Relaxed structures from a DFT study of the aqueous cleavage of the Si-O bond of Si(OH)3-OGe(OH)3 (a cluster model of SiGe's oxide) by HF; 3 further explicit waters

They can include metastable forms and fragments. Learned potentials proposed many of the starting structures.

The reactants' complex (1 F, 1 Ge, 13 H, 10 O and 1 Si atoms, singlet), relaxed in B3LYP-D4 in a continuum of water:
26
pbc="F F F"
O 1.24 -1.324 1.125
Ge -0.509 -1.45 1.408
O -0.979 -0.421 2.753
O -1.04 -3.062 1.901
O -1.363 -1.002 -0.081
Si -1.326 0.018 -1.337
O 0.108 0.036 -2.119
O -2.474 -0.532 -2.359
O -1.663 1.512 -0.727
F 1.904 1.765 -1.315
O 1.867 1.326 1.003
O 1.766 -2.127 -1.379
O -0.604 2.101 1.76
H 1.499 -1.672 0.223
H -0.887 0.536 2.515
H -0.745 -3.76 1.293
H 0.784 0.719 -1.863
H -2.528 -0.159 -3.252
H -1.687 2.273 -1.329
H 1.902 1.574 -0.236
H 1.74 0.344 1.089
H 1.019 1.712 1.349
H 1.235 -1.423 -1.811
H 2.678 -1.972 -1.671
H -0.866 2.943 2.164
H -1.071 2.043 0.895

The products' complex (1 F, 1 Ge, 13 H, 10 O and 1 Si atoms, singlet), relaxed in B3LYP-D4 in a continuum of water:
26
pbc="F F F"
O -0.737 -2.19 1.962
Ge -1.388 -0.826 1.059
O -1.258 -1.041 -0.712
O -3.109 -0.797 1.473
O -0.535 0.655 1.558
Si 2.107 0.484 -0.851
O 1.537 -1.036 -1.023
O 1.419 1.44 -1.959
O 2.006 0.985 0.69
F 3.678 0.529 -1.185
O -1.271 1.406 -2.002
O -1.606 2.787 0.35
O 1.809 -2.744 1.036
H 0.179 -2.424 1.673
H -0.316 -1.173 -0.969
H -0.941 1.48 1.157
H 1.711 -1.689 -0.292
H 0.428 1.462 -2.037
H 1.115 0.878 1.115
H 2.514 -2.509 1.662
H -1.761 1.478 -2.835
H -1.447 0.502 -1.649
H -1.02 3.559 0.378
H -1.536 2.44 -0.57
H 1.977 -3.671 0.798
H -3.552 0.014 1.173

An intermediate (1 F, 1 Ge, 13 H, 10 O and 1 Si atoms, singlet), relaxed in B3LYP-D4 in a continuum of water:
26
pbc="F F F"
O 0.751 0.814 2.599
Ge -0.596 0.764 1.444
O -2.091 0.873 2.406
O -0.257 2.266 0.527
O -0.495 -0.688 0.459
Si -1.556 -0.98 -0.932
O -0.24 -0.747 -1.982
O -1.909 -2.533 -0.418
O -2.465 0.359 -0.456
F -2.581 -1.223 -2.29
O 2.181 -0.31 -1.384
O 2.211 2.152 -0.673
O 1.936 -1.836 0.674
H 0.725 0.079 3.232
H -2.852 0.713 1.821
H -0.919 2.403 -0.171
H -0.445 -0.865 -2.921
H -1.482 -2.752 0.422
H -3.198 0.606 -1.038
H 2.265 -0.895 -0.551
H 1.2 -0.463 -1.676
H 2.244 0.672 -1.082
H 2.883 2.359 -0.005
H 1.341 2.273 -0.218
H 2.35 -1.532 1.497
H 0.999 -1.508 0.716

An intermediate (1 F, 1 Ge, 13 H, 10 O and 1 Si atoms, singlet), relaxed in B3LYP-D4 in a continuum of water:
26
pbc="F F F"
O -0.105 -2.454 2.233
Ge -0.691 -1.252 1.087
O -1.291 -2.001 -0.395
O -1.936 -0.351 1.955
O 0.611 -0.046 0.682
Si 2.17 -0.421 -0.345
O 1.375 0.312 -1.626
O 1.83 -2.001 0.06
O 3.063 0.536 0.673
F 3.524 -0.814 -1.268
O -1.324 0.202 -2.015
O -0.132 2.391 0.865
O -2.568 1.544 0.026
H 0.724 -2.84 1.898
H -1.404 -1.309 -1.095
H 0.329 0.941 0.775
H 1.893 0.348 -2.444
H 2.391 -2.672 -0.354
H 2.597 0.904 1.436
H -3.387 2.01 -0.199
H -1.542 0.224 -2.958
H -0.342 0.316 -1.951
H -0.136 2.688 1.788
H -1.083 2.287 0.615
H -2.242 1.12 -0.806
H -2.322 0.339 1.363
